Relaxed structures: Pm-3m TmMg(100) on Cmcm ZrSi2(010)

1 cell of TmMg(100) on 1 of ZrSi2(010), with [001] along [001]; the film is strained by −1.5% and −1.9% in the plane and +2.3% along its normal. The learned potential PET-MAD placed the film on the substrate, for up to three pairs of terminations. DFT then relaxed up to 6 Å on each side of the interface, with the rest of the substrate held and the rest of the film rigid, and the same atoms of each slab alone.

The interface (4 Mg, 8 Si, 4 Tm and 4 Zr atoms), relaxed in r2SCAN+rVV10:
20
Lattice="3.6636 0 0 0 3.682 0 0 0 43.2" pbc="T T F"
Zr 2.744 3.681 7.241
Si 0.914 1.838 7.579
Si 2.747 1.84 9.266
Zr 0.915 3.68 10.173
Si 2.748 0 12.287
Si 0.916 1.841 12.285
Zr 2.748 1.841 14.423
Si 0.916 0 15.218
Si 2.747 0 16.76
Zr 0.915 1.841 17.525
Si 2.747 1.84 19.739
Si 0.915 3.681 19.719
Tm 2.746 3.681 21.974
Mg 0.914 1.84 23.963
Tm 2.746 3.68 25.831
Mg 0.914 1.839 27.727
Tm 2.746 3.68 29.639
Mg 0.916 1.839 31.6
Tm 2.744 3.681 33.591
Mg 0.914 1.84 35.632

The strained slab of Pm-3m TmMg(100) alone (4 Mg and 4 Tm atoms), relaxed in r2SCAN+rVV10:
8
Lattice="3.6636 0 0 0 3.682 0 0 0 26.88" pbc="T T F"
Tm 2.751 3.68 6.812
Mg 0.919 1.838 8.634
Tm 2.751 3.679 10.532
Mg 0.919 1.838 12.432
Tm 2.751 3.679 14.343
Mg 0.921 1.837 16.304
Tm 2.75 3.679 18.295
Mg 0.919 1.839 20.337

The interface (4 Mg, 8 Si, 4 Tm and 4 Zr atoms), relaxed in r2SCAN+rVV10:
20
Lattice="3.6636 0 0 0 3.682 0 0 0 43.2" pbc="T T F"
Si 2.749 0.001 7.223
Si 0.911 1.836 7.222
Zr 2.746 1.838 9.396
Si 0.915 3.68 10.138
Si 2.748 0 11.697
Zr 0.916 1.841 12.491
Si 0.916 0 14.628
Si 2.748 1.841 14.63
Zr 2.748 0 16.765
Si 0.916 1.841 17.648
Si 2.748 1.841 19.206
Zr 0.917 0.001 19.831
Tm 2.749 1.842 22.057
Mg 0.917 0.002 24.008
Tm 2.749 1.843 25.974
Mg 0.918 0.002 27.891
Tm 2.749 1.843 29.802
Mg 0.919 0.002 31.763
Tm 2.748 1.843 33.754
Mg 0.918 0.003 35.796

The interface (4 Mg, 8 Si, 4 Tm and 4 Zr atoms), relaxed in r2SCAN+rVV10:
20
Lattice="3.6636 0 0 0 3.682 0 0 0 43.2" pbc="T T F"
Si 2.745 1.839 7.041
Zr 0.913 3.681 7.63
Si 2.746 0.001 9.747
Si 0.916 1.842 9.744
Zr 2.748 1.841 11.895
Si 0.916 0 12.69
Si 2.748 0 14.231
Zr 0.916 1.841 15.026
Si 0.92 0.001 17.19
Si 2.749 1.843 17.194
Zr 2.755 0.004 19.3
Si 0.896 1.83 20.701
Tm 2.698 3.654 22.252
Mg 0.874 1.818 24.146
Tm 2.707 3.66 26.034
Mg 0.876 1.819 27.888
Tm 2.708 3.66 29.799
Mg 0.878 1.819 31.76
Tm 2.707 3.661 33.751
Mg 0.876 1.82 35.792
